Relaxed structures: P-3m1 Sc2C(0001) on P6/mmm SrAg5(0001)

3 cells of Sc2C(0001) on 1 of SrAg5(0001), with [01-10] along [11-20]; the film is strained by −1.0% and −1.0% in the plane and +0.5% along its normal. The learned potential PET-MAD placed the film on the substrate, for up to three pairs of terminations. DFT then relaxed up to 6 Å on each side of the interface, with the rest of the substrate held and the rest of the film rigid, and the same atoms of each slab alone.

The interface (15 Ag, 9 C, 18 Sc and 3 Sr atoms), relaxed in r2SCAN+rVV10:
45
Lattice="5.6969 0 0 -2.8484 4.9336 0 0 0 40.32" pbc="T T F"
Ag 2.848 1.652 6.544
Ag -0.002 3.29 6.541
Sr 0.002 0.004 6.78
Ag 1.424 2.467 8.852
Ag 4.272 2.467 8.853
Ag -0.003 4.931 8.852
Sr 0 0 11.136
Ag 2.848 1.645 11.136
Ag 0 3.289 11.136
Ag 2.851 0.006 13.404
Ag -1.426 2.475 13.404
Ag 1.425 2.475 13.386
Ag 2.824 1.667 15.644
Ag 0.02 3.286 15.644
Sr -0.003 0.008 15.961
Ag 2.825 0.014 17.949
Ag -1.414 2.461 17.949
Ag 1.43 2.494 17.968
Sc -0.005 0.023 20.299
Sc 2.84 1.668 20.395
Sc -0.002 3.308 20.395
C 3.811 0.022 21.57
C 0.936 1.651 21.578
C -1.913 3.327 21.57
Sc 1.89 0.022 22.834
Sc -0.952 1.663 22.834
Sc 1.898 3.318 22.835
Sc 0.946 1.643 25.848
Sc 3.794 3.288 25.848
Sc 0.945 4.933 25.848
C 4.743 1.643 27.089
C 1.895 3.288 27.089
C -0.954 4.933 27.089
Sc 2.844 1.643 28.329
Sc -0.004 3.288 28.329
Sc 2.844 4.933 28.329
Sc 0.962 1.602 31.351
Sc 3.81 3.246 31.351
Sc 0.962 4.891 31.351
C 4.757 1.601 32.627
C 1.909 3.246 32.627
C -0.94 4.89 32.627
Sc 2.859 1.603 33.805
Sc 0.011 3.248 33.805
Sc 2.859 4.892 33.805

The strained slab of P-3m1 Sc2C(0001) alone (9 C and 18 Sc atoms), relaxed in r2SCAN+rVV10:
27
Lattice="5.6969 0 0 -2.8484 4.9336 0 0 0 26.88" pbc="T T F"
Sc -0.135 0.306 6.752
Sc 2.713 1.951 6.752
Sc -0.135 3.595 6.752
C 3.662 0.306 7.865
C 0.813 1.951 7.865
C -2.035 3.595 7.865
Sc 1.761 0.309 9.197
Sc -1.087 1.954 9.197
Sc 1.761 3.598 9.197
Sc 3.612 0.339 12.175
Sc 0.763 1.983 12.175
Sc -2.085 3.628 12.175
C 1.713 0.339 13.415
C -1.136 1.983 13.415
C 1.713 3.628 13.415
Sc -0.186 0.339 14.656
Sc 2.662 1.983 14.656
Sc -0.186 3.628 14.656
Sc 3.628 0.297 17.678
Sc 0.78 1.942 17.678
Sc -2.069 3.586 17.678
C 1.727 0.296 18.953
C 4.575 1.941 18.953
C 1.727 3.585 18.953
Sc -0.171 0.299 20.131
Sc 2.677 1.943 20.131
Sc -0.171 3.588 20.131

The interface (15 Ag, 9 C, 18 Sc and 3 Sr atoms), relaxed in r2SCAN+rVV10:
45
Lattice="5.6969 0 0 -2.8484 4.9336 0 0 0 40.32" pbc="T T F"
Ag 2.843 0.004 6.507
Ag 1.418 2.469 6.506
Ag 4.268 2.471 6.505
Sr 0.004 0.002 8.64
Ag 2.849 1.65 8.76
Ag 0.004 3.293 8.761
Ag 2.848 0 11.02
Ag -1.424 2.467 11.02
Ag 1.424 2.467 11.02
Sr 5.688 0.003 13.167
Ag 2.813 1.66 13.301
Ag 0.015 3.276 13.301
Ag 2.823 0.013 15.565
Ag 1.407 2.482 15.58
Ag 4.255 2.478 15.565
Sr 5.67 0.017 17.271
Ag 2.815 1.674 17.997
Ag -0.017 3.312 17.997
Sc 1.922 0.042 20.426
Sc 4.686 1.735 20.425
Sc 1.839 3.285 20.426
C 5.664 0.043 21.539
C 2.814 1.687 21.663
C -0.033 3.331 21.663
Sc 3.775 0.043 22.893
Sc 0.91 1.677 22.893
Sc 3.759 3.341 22.892
Sc 5.656 0.024 25.895
Sc 2.808 1.668 25.895
Sc -0.041 3.313 25.895
C 3.757 0.024 27.135
C 0.909 1.668 27.135
C 3.757 3.313 27.135
Sc 1.858 0.024 28.376
Sc 4.707 1.668 28.376
Sc 1.858 3.313 28.376
Sc 2.824 1.627 31.398
Sc -0.025 3.271 31.398
Sc 2.824 4.916 31.398
C 0.922 1.626 32.673
C 3.771 3.27 32.673
C 0.922 4.915 32.673
Sc 4.721 1.628 33.851
Sc 1.873 3.273 33.851
Sc -0.975 4.917 33.851
